Relaxed structures from a DFT study of an O vacancy in a stack of amorphous HfO2 between Ru(0001) electrodes

They can include metastable forms and reference structures, such as a clean host or a free molecule. Learned potentials proposed many of the starting structures, and made any amorphous part.

A periodic cell (Hf43O85Ru75), relaxed in r2SCAN:
203
Lattice="9.7515 0 0 0.3751 9.7442 0 0.8912 0.2495 27.3937" pbc="T T T"
Ru 9.465 0.338 0.026
Ru 2.317 0.979 0.03
Ru 7.566 2.302 0.021
Ru 9.081 7.421 0.004
Ru 0.393 2.85 0.113
Ru 8.304 4.823 0.051
Ru 3.829 0.507 2.029
Ru 6.44 1.167 2.014
Ru 4.566 3.118 2.008
Ru 2.701 5.088 1.966
Ru 5.315 5.744 1.982
Ru 7.938 6.365 2.027
Ru 0.826 7.002 2.011
Ru 3.46 7.661 1.993
Ru 6.087 8.317 1.988
Ru 8.691 8.957 2.043
Ru 9.067 1.794 2.121
Ru 1.949 2.459 2.129
Ru 7.205 3.75 2.127
Ru 9.835 4.43 2.104
Ru 1.58 9.61 2.053
Ru 5.68 4.238 4.145
Ru 9.44 0.284 4.212
Ru 2.337 0.937 4.199
Ru 4.956 1.596 4.168
Ru 7.57 2.221 4.195
Ru 0.444 2.899 4.199
Ru 3.073 3.596 4.162
Ru 8.332 4.867 4.181
Ru 1.225 5.522 4.185
Ru 3.822 6.156 4.164
Ru 6.441 6.813 4.174
Ru 9.088 7.458 4.189
Ru 1.953 8.095 4.195
Ru 4.582 8.749 4.169
Ru 7.193 9.395 4.178
Ru 3.815 0.502 6.337
Ru 6.447 1.177 6.335
Ru 9.067 1.813 6.347
Ru 1.953 2.471 6.292
Ru 4.569 3.133 6.267
Ru 7.167 3.758 6.263
Ru 9.82 4.421 6.313
Ru 2.693 5.078 6.327
Ru 5.316 5.725 6.34
Ru 7.958 6.343 6.299
Ru 3.442 7.674 6.327
Ru 6.045 8.328 6.331
Ru 1.56 9.615 6.346
Ru 0.822 7.025 6.366
Ru 8.678 8.961 6.369
Ru 0.524 2.882 8.345
Ru 3.121 3.568 8.304
Ru 8.289 4.809 8.308
Ru 2.324 0.979 8.432
Ru 4.96 1.696 8.354
Ru 7.527 2.301 8.373
Ru 5.677 4.205 8.353
Ru 6.49 6.833 8.406
Ru 9.036 7.409 8.406
Ru 1.946 8.131 8.397
Ru 4.519 8.752 8.425
Ru 7.091 9.48 8.411
Ru 9.429 0.26 8.458
Ru 1.182 5.493 8.459
Ru 3.785 6.146 8.471
O 1.618 2.165 10.128
O 7.731 7.104 10.231
O 8.635 3.411 10.41
O 6.407 0.379 10.507
O 9.3 0.204 10.732
O 1.191 5.276 10.669
O 3.618 5.952 10.803
Hf 8.832 5.426 10.919
Hf 5.594 6.27 10.851
Hf 1.997 7.248 10.974
Hf 4.43 0.166 11.137
Hf 2.782 3.777 11.13
Hf 9.727 2.071 11.317
Hf 8.132 8.85 11.274
O 4.022 2.081 11.576
O 6.896 5.056 11.658
O 5.871 8.046 11.738
O 9.719 7.303 11.837
O 2.974 8.958 11.753
O 1.273 3.212 12.365
O 3.684 4.219 12.857
O 9.032 4.916 12.97
O 2.235 6.879 13.132
O 4.683 0.21 13.246
O 7.793 9.32 13.238
O 9.254 1.671 13.355
O 5.457 6.085 13.527
Hf 4.461 2.354 13.709
O 6.336 2.973 13.669
Hf 7.092 4.791 13.765
Hf 10.004 6.499 13.798
Hf 6.123 8.076 13.8
Hf 2.777 9.162 13.823
O 2.385 1.414 13.899
O 7.861 6.913 14.185
Hf 3.551 5.748 14.327
Hf 0.946 2.773 14.379
O 10.523 8.633 14.41
O 1.541 4.838 14.506
O 4.21 7.941 14.617
Hf 8.483 0.465 14.8
O 4.194 4.016 15.239
O 9.196 3.758 15.513
O 4.467 1.413 15.657
O 6.915 5.085 15.806
O 9.676 6.446 15.865
O 6.378 8.351 15.866
O 9.99 1.247 15.976
O 2.714 9.345 15.988
O 7.358 1.456 16.148
O 2.519 6.554 16.117
O 1.972 2.931 16.297
O 8.868 8.795 16.409
Hf 7.744 6.857 16.509
Hf 1.154 8.218 16.537
Hf 4.658 9.224 16.549
Hf 1.245 4.895 16.583
Hf 4.057 2.947 16.921
Hf 7.914 3.401 16.988
Hf 0.995 1.79 17.836
O 5.849 3.499 17.808
O 3.151 4.616 17.775
O 4.168 7.869 17.893
Hf 7.847 9.886 17.893
O 5.484 0.476 18.025
O 9.994 3.788 18.036
O 7.931 5.268 18.032
O 0.956 6.543 18.072
O 1.074 9.465 18.206
O 3.054 1.56 18.26
O 7.468 7.887 18.349
O 8.387 1.932 18.477
Hf 2.969 6.448 18.577
Hf 6.029 5.034 19.146
Hf 9.536 5.454 19.627
Hf 4.435 0.857 19.774
O 4.373 5.882 20.018
O 8.579 9.676 19.987
O 1.7 5.017 20.116
O 2.459 7.614 20.126
Hf 10.739 8.972 20.248
O 7.419 6.051 20.272
O 5.566 8.714 20.328
O 10.402 1.465 20.374
O 9.514 7.381 20.418
O 6.06 3.896 20.62
O 8.766 3.887 20.593
Hf 7.464 8.041 20.663
O 6.183 1.376 20.759
Hf 8.338 1.96 20.82
O 3.307 9.758 20.823
O 3.7 2.568 20.865
Hf 4.094 7.758 21.393
Hf 3.027 4.507 21.463
Hf 1.992 1.38 22.113
Hf 7.218 5.013 22.074
O 5.95 6.822 22.134
O 1.256 9.247 22.248
Hf 5.366 2.456 22.311
O 2.94 6.271 22.44
O 7.366 3.012 22.536
O 8.977 5.752 22.598
O 8.896 1.243 22.743
O 1.875 3.402 22.66
O 7.706 8.579 22.673
O 4.796 4.293 22.83
O 3.953 1.217 23.008
O 4.147 8.362 23.325
Hf 9.397 9.074 23.589
O 6.971 5.351 24.124
Hf 6.199 7.478 24.098
O 1.72 1.276 24.174
O 10.415 7.459 24.216
Hf 2.674 6.933 24.329
Hf 8.004 2.214 24.421
O 5.977 2.371 24.442
O 9.361 3.675 24.482
Hf 9.189 5.813 24.56
Hf 3.604 0.299 24.791
Hf 1.611 3.216 24.844
Hf 5.344 4.331 24.967
O 1.623 5.323 25.018
O 4.62 6.323 25.015
O 7.957 7.427 25.138
O 8.439 0.388 25.18
O 3.566 3.505 25.229
O 5.72 9.106 25.229
O 2.719 8.625 25.387
Ru 5.86 1.891 27.333
Ru 3.876 3.747 27.348
Ru 2.009 5.688 27.297
Ru 4.711 6.376 27.269
Ru 7.429 7.054 27.269
Ru 5.511 9.022 27.32
Ru 8.156 9.707 27.312
Ru 6.644 4.436 27.382
Ru 2.832 8.393 27.39

A periodic cell (Hf43O85Ru75), relaxed in r2SCAN:
203
Lattice="9.7515 0 0 0.3751 9.7442 0 0.8912 0.2495 27.3937" pbc="T T T"
Ru 9.453 0.379 0.022
Ru 2.306 1.022 0.027
Ru 7.554 2.344 0.017
Ru 8.292 4.866 0.045
Ru 9.069 7.462 0.002
Ru 0.38 2.892 0.109
Ru 3.818 0.548 2.025
Ru 6.429 1.209 2.01
Ru 4.555 3.16 2.004
Ru 2.689 5.13 1.961
Ru 5.304 5.785 1.978
Ru 7.926 6.405 2.024
Ru 0.814 7.043 2.008
Ru 3.448 7.702 1.99
Ru 6.076 8.359 1.985
Ru 8.679 8.998 2.04
Ru 1.568 9.651 2.05
Ru 9.055 1.834 2.118
Ru 1.938 2.501 2.125
Ru 7.194 3.791 2.122
Ru 9.823 4.472 2.1
Ru 5.67 4.278 4.142
Ru 9.429 0.325 4.209
Ru 2.325 0.978 4.195
Ru 4.945 1.637 4.164
Ru 7.559 2.263 4.191
Ru 0.433 2.941 4.194
Ru 3.062 3.638 4.157
Ru 8.321 4.908 4.178
Ru 1.214 5.563 4.182
Ru 3.811 6.197 4.16
Ru 6.43 6.853 4.171
Ru 9.076 7.498 4.186
Ru 1.943 8.136 4.191
Ru 4.571 8.789 4.166
Ru 7.181 9.435 4.176
Ru 3.805 0.542 6.331
Ru 6.436 1.216 6.332
Ru 9.057 1.853 6.341
Ru 1.942 2.511 6.286
Ru 4.559 3.173 6.261
Ru 7.157 3.798 6.262
Ru 9.81 4.462 6.309
Ru 2.684 5.119 6.324
Ru 5.307 5.765 6.339
Ru 7.946 6.383 6.299
Ru 3.432 7.714 6.324
Ru 6.035 8.367 6.33
Ru 1.55 9.655 6.34
Ru 0.81 7.066 6.363
Ru 8.665 9 6.364
Ru 4.949 1.733 8.349
Ru 0.513 2.924 8.339
Ru 3.112 3.607 8.298
Ru 8.278 4.845 8.309
Ru 9.416 0.298 8.45
Ru 2.315 1.017 8.422
Ru 7.517 2.338 8.367
Ru 5.669 4.245 8.354
Ru 6.477 6.869 8.407
Ru 9.027 7.445 8.402
Ru 1.937 8.17 8.392
Ru 4.508 8.796 8.419
Ru 7.081 9.517 8.41
Ru 1.175 5.536 8.454
Ru 3.782 6.185 8.472
O 1.629 2.198 10.118
O 7.711 7.134 10.247
O 8.648 3.458 10.389
O 6.399 0.393 10.514
O 9.287 0.237 10.697
O 1.199 5.315 10.656
O 3.632 5.988 10.8
Hf 8.842 5.471 10.924
Hf 5.621 6.266 10.874
Hf 2.008 7.283 10.97
Hf 4.427 0.195 11.145
Hf 2.776 3.816 11.117
Hf 9.733 2.099 11.288
Hf 8.139 8.88 11.277
O 4.015 2.117 11.571
O 6.932 5.08 11.715
O 2.958 9.002 11.749
O 9.734 7.357 11.83
O 5.839 8.058 11.751
O 1.265 3.245 12.354
O 3.677 4.266 12.844
O 9.096 4.98 12.933
O 2.245 6.899 13.127
O 4.661 0.248 13.248
O 7.781 9.333 13.24
O 9.266 1.647 13.303
O 5.495 6.088 13.572
Hf 4.439 2.397 13.7
O 6.313 2.999 13.673
Hf 7.2 4.756 13.836
Hf 10.019 6.551 13.809
Hf 6.13 8.075 13.804
Hf 2.779 9.22 13.816
O 2.36 1.471 13.901
O 7.886 6.93 14.208
Hf 3.589 5.788 14.299
Hf 0.895 2.822 14.36
O 10.526 8.671 14.414
O 1.5 4.867 14.534
O 4.213 7.986 14.605
Hf 8.459 0.509 14.79
O 8.869 3.712 15.223
O 4.152 4.046 15.237
O 4.452 1.454 15.655
O 6.842 5.167 15.845
O 9.687 6.452 15.889
O 6.379 8.389 15.867
O 9.95 1.345 15.96
O 2.707 9.408 15.976
O 7.316 1.461 16.148
O 2.552 6.63 16.093
O 1.941 2.988 16.29
O 8.879 8.843 16.403
Hf 7.748 6.898 16.515
Hf 1.162 8.263 16.535
Hf 4.656 9.27 16.527
Hf 1.363 4.976 16.594
Hf 4.047 2.974 16.919
Hf 7.878 3.452 16.932
Hf 0.95 1.849 17.825
O 5.848 3.518 17.792
O 3.178 4.695 17.764
Hf 7.457 0.19 17.88
O 9.92 3.873 17.892
O 4.128 7.979 17.92
O 5.462 0.525 18.017
O 7.904 5.319 18.033
O 0.988 6.615 18.075
O 1.075 9.523 18.195
O 3.025 1.642 18.265
O 7.464 7.941 18.348
O 8.411 1.97 18.44
Hf 2.986 6.529 18.608
Hf 6.025 5.069 19.128
Hf 9.514 5.515 19.603
Hf 4.416 0.904 19.763
O 4.378 5.932 20.022
O 8.575 9.73 19.985
O 1.682 5.039 20.086
O 2.441 7.652 20.159
Hf 10.727 9.029 20.241
O 7.398 6.104 20.268
O 5.553 8.763 20.33
O 10.391 1.521 20.365
O 9.503 7.429 20.402
O 6.06 3.934 20.602
O 8.767 3.934 20.551
O 6.169 1.421 20.745
Hf 7.452 8.095 20.657
Hf 8.329 2.014 20.81
O 3.29 9.807 20.814
O 3.688 2.618 20.862
Hf 4.088 7.81 21.409
Hf 3.005 4.553 21.456
Hf 1.982 1.432 22.109
Hf 7.19 5.068 22.067
O 5.936 6.878 22.141
O 1.24 9.304 22.237
Hf 5.357 2.502 22.3
O 2.932 6.311 22.442
O 7.36 3.067 22.52
O 8.956 5.791 22.584
O 8.882 1.295 22.733
O 1.86 3.452 22.655
O 7.7 8.629 22.667
O 4.796 4.344 22.812
O 3.941 1.265 23.003
O 4.126 8.414 23.33
Hf 9.389 9.126 23.584
O 6.961 5.4 24.121
Hf 6.192 7.527 24.105
O 1.706 1.325 24.168
O 10.405 7.502 24.193
Hf 2.662 6.978 24.332
Hf 7.993 2.266 24.409
O 5.968 2.421 24.426
O 9.35 3.724 24.476
Hf 9.178 5.859 24.546
Hf 3.587 0.35 24.791
Hf 1.599 3.263 24.849
Hf 5.335 4.377 24.961
O 1.607 5.37 25.018
O 4.612 6.371 25.011
O 7.953 7.476 25.132
O 8.43 0.441 25.173
O 3.556 3.555 25.217
O 5.707 9.157 25.225
O 2.699 8.675 25.384
Ru 5.846 1.932 27.331
Ru 3.866 3.789 27.341
Ru 1.998 5.731 27.293
Ru 4.7 6.419 27.264
Ru 7.417 7.096 27.266
Ru 5.499 9.065 27.318
Ru 8.144 9.748 27.309
Ru 6.631 4.477 27.377
Ru 2.82 8.435 27.387

A periodic cell (Hf43O85Ru75), relaxed in r2SCAN:
203
Lattice="9.7515 0 0 0.3751 9.7442 0 0.8912 0.2495 27.3937" pbc="T T T"
Ru 9.474 0.336 0.028
Ru 2.332 0.978 0.017
Ru 7.581 2.302 0.024
Ru 5.778 4.189 0.002
Ru 8.316 4.828 0.03
Ru 9.08 7.409 0.018
Ru 0.406 2.844 0.097
Ru 3.841 0.505 2.025
Ru 6.449 1.165 2.022
Ru 4.577 3.113 2.016
Ru 2.714 5.088 1.968
Ru 5.327 5.748 1.982
Ru 7.949 6.36 2.031
Ru 0.836 7.003 2.018
Ru 3.471 7.663 1.989
Ru 6.097 8.317 1.985
Ru 8.702 8.957 2.049
Ru 1.596 9.61 2.049
Ru 9.081 1.795 2.118
Ru 1.961 2.459 2.122
Ru 7.224 3.749 2.127
Ru 9.844 4.427 2.097
Ru 5.695 4.238 4.148
Ru 9.455 0.285 4.217
Ru 2.348 0.939 4.201
Ru 4.968 1.593 4.172
Ru 7.585 2.219 4.198
Ru 0.459 2.896 4.201
Ru 3.083 3.593 4.166
Ru 8.347 4.867 4.189
Ru 1.238 5.518 4.187
Ru 3.836 6.156 4.168
Ru 6.454 6.814 4.177
Ru 9.097 7.455 4.194
Ru 1.968 8.096 4.195
Ru 4.597 8.747 4.18
Ru 7.203 9.393 4.185
Ru 3.829 0.499 6.346
Ru 6.461 1.166 6.349
Ru 1.967 2.47 6.307
Ru 4.585 3.127 6.265
Ru 7.183 3.748 6.27
Ru 9.837 4.413 6.319
Ru 2.711 5.078 6.325
Ru 5.334 5.723 6.345
Ru 7.966 6.345 6.321
Ru 3.46 7.667 6.329
Ru 9.082 1.808 6.356
Ru 0.831 7.021 6.369
Ru 6.061 8.325 6.354
Ru 8.689 8.964 6.377
Ru 1.571 9.615 6.351
Ru 3.144 3.564 8.308
Ru 8.312 4.804 8.318
Ru 2.337 0.985 8.445
Ru 4.962 1.687 8.361
Ru 7.543 2.289 8.384
Ru 0.54 2.875 8.364
Ru 5.694 4.191 8.351
Ru 6.512 6.827 8.415
Ru 9.064 7.403 8.399
Ru 1.964 8.128 8.387
Ru 4.534 8.747 8.449
Ru 7.121 9.474 8.435
Ru 9.433 0.241 8.482
Ru 1.2 5.487 8.461
Ru 3.822 6.13 8.494
O 1.596 2.097 10.185
O 8.671 3.422 10.342
O 7.633 7.093 10.323
O 6.466 0.284 10.543
O 1.216 5.253 10.653
O 3.647 5.883 10.781
O 9.202 0.162 10.877
Hf 8.848 5.443 10.896
Hf 2.084 7.262 10.911
Hf 5.599 6.325 11.011
Hf 4.471 0.182 11.106
Hf 2.741 3.731 11.134
Hf 9.667 2.038 11.322
Hf 8.083 8.739 11.545
O 6.887 4.931 11.572
O 4.065 2.092 11.653
O 9.866 7.32 11.672
O 2.985 8.992 11.711
O 5.805 8.166 11.828
O 1.209 3.206 12.359
O 3.526 4.183 12.948
O 9.046 4.924 12.962
O 5.271 6.086 13.154
O 2.238 6.999 13.178
O 7.898 7.138 13.213
O 4.483 0.177 13.395
O 9.182 1.795 13.426
O 7.612 9.554 13.418
Hf 7.059 4.896 13.619
Hf 9.987 6.631 13.661
Hf 4.403 2.397 13.766
O 6.264 3.115 13.768
Hf 2.878 9.213 13.779
Hf 6.105 8.002 13.904
O 2.311 1.517 13.979
Hf 0.896 2.889 14.379
Hf 3.495 5.744 14.353
O 10.433 8.759 14.425
O 1.433 4.963 14.522
Hf 8.454 0.546 14.842
O 4.2 7.824 14.751
O 6.619 6.177 15.212
O 4.208 4.104 15.302
O 8.949 3.978 15.538
O 4.404 1.507 15.728
O 9.463 6.66 15.706
O 6.441 8.653 15.905
O 2.681 9.404 15.911
O 9.97 1.514 16.049
O 7.319 1.503 16.214
O 2.359 6.504 16.328
O 1.945 3.298 16.52
Hf 1.151 8.316 16.537
Hf 0.776 5.053 16.562
O 8.887 8.919 16.563
Hf 4.612 9.299 16.552
Hf 7.661 7.071 16.655
Hf 4.036 3.038 16.982
Hf 7.909 3.273 17.147
O 7.47 5.302 17.645
Hf 0.961 1.905 17.941
O 5.94 3.259 17.874
O 3.943 8.052 17.936
Hf 7.361 0.202 17.952
O 3.998 4.878 17.993
O 5.373 0.506 18.052
O 9.787 3.864 18.081
O 10.488 6.47 18.165
O 1.162 9.533 18.219
O 3.012 1.723 18.321
O 7.314 7.989 18.447
O 8.468 1.843 18.512
Hf 2.883 6.491 18.561
Hf 5.824 5.017 18.987
Hf 4.379 0.886 19.791
O 8.534 9.687 20.02
O 1.808 4.898 20.093
Hf 9.638 5.459 20.055
O 7.3 6.045 20.135
O 4.326 6.134 20.086
O 2.301 7.578 20.152
Hf 10.692 9.044 20.267
O 10.378 1.569 20.387
O 8.433 3.861 20.372
O 5.515 8.812 20.422
O 9.444 7.441 20.512
O 5.629 4.021 20.645
O 6.169 1.464 20.724
Hf 7.378 8.004 20.672
O 3.199 9.761 20.752
Hf 8.29 1.928 20.854
O 3.653 2.481 20.956
Hf 3.325 4.546 21.388
Hf 3.993 7.808 21.367
Hf 7.038 4.992 21.938
Hf 2.026 1.46 22.103
O 5.955 6.863 22.118
O 1.237 9.341 22.244
O 9.004 5.544 22.261
Hf 5.373 2.399 22.377
O 2.997 6.221 22.436
O 7.349 3.029 22.492
O 2.039 3.477 22.668
O 7.691 8.592 22.681
O 8.815 1.208 22.765
O 4.888 4.276 22.913
O 3.986 1.131 23.031
O 4.085 8.33 23.344
Hf 9.401 9.038 23.609
O 10.46 7.328 23.851
O 7.07 5.382 24.019
Hf 6.279 7.511 24.076
O 1.751 1.321 24.158
Hf 9.234 5.769 24.322
Hf 2.718 6.884 24.324
Hf 8.06 2.217 24.433
O 9.436 3.668 24.373
O 6.042 2.374 24.468
Hf 1.702 3.259 24.813
Hf 3.903 9.95 24.79
Hf 5.451 4.363 24.997
O 1.591 5.348 25.044
O 4.695 6.33 25
O 8.112 7.444 25.007
O 8.512 0.389 25.21
O 3.638 3.615 25.242
O 5.717 9.1 25.205
O 2.546 8.592 25.357
Ru 5.868 1.885 27.333
Ru 2.022 5.699 27.308
Ru 4.726 6.386 27.264
Ru 7.442 7.044 27.265
Ru 5.519 9.024 27.306
Ru 8.172 9.706 27.318
Ru 3.894 3.754 27.352
Ru 2.826 8.383 27.38

A periodic cell (Hf43O85Ru75), relaxed in HSE06:
203
Lattice="9.7515 0 0 0.3751 9.7442 0 0.8912 0.2495 27.3937" pbc="T T T"
Ru 3 3.485 0.005
Ru 1.944 8.128 0.042
Ru 9.482 0.331 0.09
Ru 2.337 0.955 0.072
Ru 7.579 2.29 0.072
Ru 0.41 2.831 0.15
Ru 5.792 4.165 0.051
Ru 8.317 4.809 0.087
Ru 9.084 7.382 0.07
Ru 3.849 0.486 2.047
Ru 6.463 1.155 2.044
Ru 4.584 3.1 2.037
Ru 2.721 5.07 1.991
Ru 5.337 5.733 2.006
Ru 0.844 6.988 2.048
Ru 3.476 7.644 2.018
Ru 6.102 8.3 2.014
Ru 9.083 1.786 2.143
Ru 9.848 4.409 2.125
Ru 7.954 6.339 2.053
Ru 8.706 8.933 2.074
Ru 1.609 9.594 2.076
Ru 1.968 2.44 2.153
Ru 7.238 3.721 2.181
Ru 5.696 4.233 4.145
Ru 9.465 0.265 4.211
Ru 2.371 0.911 4.199
Ru 4.983 1.563 4.176
Ru 7.594 2.193 4.205
Ru 0.465 2.877 4.202
Ru 3.09 3.588 4.167
Ru 8.358 4.852 4.199
Ru 1.259 5.509 4.18
Ru 3.855 6.12 4.176
Ru 6.46 6.789 4.176
Ru 9.111 7.427 4.201
Ru 1.958 8.08 4.204
Ru 4.607 8.736 4.178
Ru 7.206 9.377 4.178
Ru 3.832 0.462 6.331
Ru 6.467 1.136 6.317
Ru 9.099 1.783 6.318
Ru 1.984 2.443 6.276
Ru 4.594 3.105 6.253
Ru 7.183 3.737 6.271
Ru 9.845 4.403 6.309
Ru 2.713 5.058 6.307
Ru 5.348 5.702 6.321
Ru 7.972 6.318 6.303
Ru 0.839 6.999 6.348
Ru 3.468 7.65 6.297
Ru 6.058 8.291 6.331
Ru 1.577 9.591 6.331
Ru 8.693 8.943 6.353
Ru 4.999 1.683 8.311
Ru 7.498 2.263 8.304
Ru 0.585 2.865 8.307
Ru 3.143 3.542 8.251
Ru 5.683 4.138 8.296
Ru 8.352 4.678 8.33
Ru 1.979 8.11 8.335
Ru 9.453 0.214 8.426
Ru 2.316 0.966 8.403
Ru 1.22 5.466 8.418
Ru 6.54 6.819 8.392
Ru 9.045 7.407 8.366
Ru 4.54 8.694 8.409
Ru 7.11 9.439 8.374
Ru 3.813 6.106 8.457
O 1.545 2.118 10.122
O 8.67 3.544 10.245
O 7.676 7.151 10.218
O 6.434 0.31 10.466
O 1.209 5.287 10.599
O 3.641 5.885 10.713
O 9.166 0.228 10.825
Hf 8.851 5.525 10.872
Hf 5.571 6.378 10.939
Hf 2.079 7.277 10.861
Hf 4.444 0.186 11.063
Hf 2.723 3.729 11.08
Hf 9.616 2.106 11.25
O 6.878 5.006 11.498
Hf 8.064 8.786 11.49
O 4.031 2.099 11.609
O 9.87 7.364 11.646
O 2.986 8.987 11.691
O 5.828 8.197 11.781
O 1.182 3.215 12.304
O 3.495 4.193 12.908
O 9.025 4.959 12.921
O 5.248 6.119 13.1
O 7.886 7.162 13.13
O 2.217 7.01 13.151
O 4.471 0.195 13.349
O 9.166 1.815 13.388
O 7.613 9.568 13.393
Hf 7.021 4.936 13.541
Hf 9.973 6.662 13.645
Hf 4.38 2.411 13.731
O 6.233 3.155 13.696
Hf 2.873 9.228 13.758
O 2.303 1.539 13.949
Hf 6.104 8.022 13.87
Hf 0.877 2.907 14.335
Hf 3.474 5.753 14.309
O 10.425 8.766 14.414
O 1.415 4.98 14.498
O 4.192 7.841 14.708
Hf 8.456 0.564 14.822
O 6.646 6.211 15.146
O 4.197 4.121 15.271
O 8.966 3.977 15.537
O 4.398 1.522 15.707
O 9.458 6.673 15.701
O 6.422 8.653 15.887
O 2.678 9.41 15.889
O 9.979 1.518 16.01
O 7.329 1.514 16.209
O 2.343 6.519 16.312
O 1.949 3.308 16.505
Hf 1.15 8.323 16.529
O 8.879 8.93 16.546
Hf 4.608 9.313 16.548
Hf 0.779 5.06 16.551
Hf 7.65 7.083 16.641
Hf 4.038 3.059 16.962
Hf 7.91 3.287 17.143
O 7.432 5.314 17.623
Hf 0.963 1.914 17.898
O 5.936 3.267 17.881
O 3.926 8.056 17.916
Hf 7.369 0.21 17.954
O 4.002 4.891 17.996
O 5.373 0.504 18.057
O 9.786 3.853 18.055
O 10.504 6.457 18.177
O 1.154 9.545 18.216
O 3.018 1.744 18.313
O 7.332 8.001 18.443
O 8.478 1.849 18.505
Hf 2.881 6.5 18.578
Hf 5.819 5.018 19.007
Hf 4.382 0.895 19.804
O 8.529 9.701 20.036
O 1.809 4.91 20.134
Hf 9.646 5.481 20.123
O 4.322 6.14 20.101
O 7.302 6.054 20.153
O 2.312 7.6 20.166
Hf 10.7 9.069 20.283
O 10.369 1.557 20.444
O 8.449 3.871 20.398
O 5.515 8.815 20.44
O 9.446 7.464 20.534
O 5.627 4.035 20.674
Hf 7.382 8.013 20.694
O 6.162 1.47 20.75
O 3.209 9.771 20.782
Hf 8.293 1.936 20.882
O 3.659 2.479 20.991
Hf 3.321 4.547 21.434
Hf 3.999 7.808 21.4
Hf 7.037 4.998 21.966
Hf 2.042 1.459 22.144
O 5.95 6.868 22.148
O 8.998 5.561 22.299
O 1.239 9.338 22.273
Hf 5.376 2.397 22.411
O 7.348 3.034 22.517
O 2.996 6.229 22.472
O 2.055 3.472 22.708
O 7.706 8.552 22.725
O 8.787 1.2 22.798
O 4.884 4.268 22.954
O 3.996 1.126 23.077
O 4.079 8.323 23.388
Hf 9.411 9.041 23.633
O 10.445 7.323 23.936
O 7.061 5.377 24.046
Hf 6.271 7.5 24.127
O 1.76 1.321 24.197
O 9.449 3.663 24.401
Hf 9.217 5.758 24.389
Hf 2.719 6.882 24.373
Hf 8.068 2.209 24.483
O 6.055 2.378 24.503
Hf 3.905 9.941 24.839
Hf 1.711 3.258 24.872
Hf 5.454 4.354 25.043
O 1.606 5.344 25.107
O 4.694 6.321 25.061
O 8.073 7.401 25.103
O 8.503 0.369 25.24
O 3.648 3.605 25.307
O 5.703 9.08 25.267
O 2.566 8.576 25.424
Ru 2.023 5.672 27.344
Ru 4.73 6.369 27.31
Ru 7.462 7.035 27.306
Ru 5.883 1.876 27.389
Ru 5.519 9.008 27.357
Ru 8.188 9.699 27.363
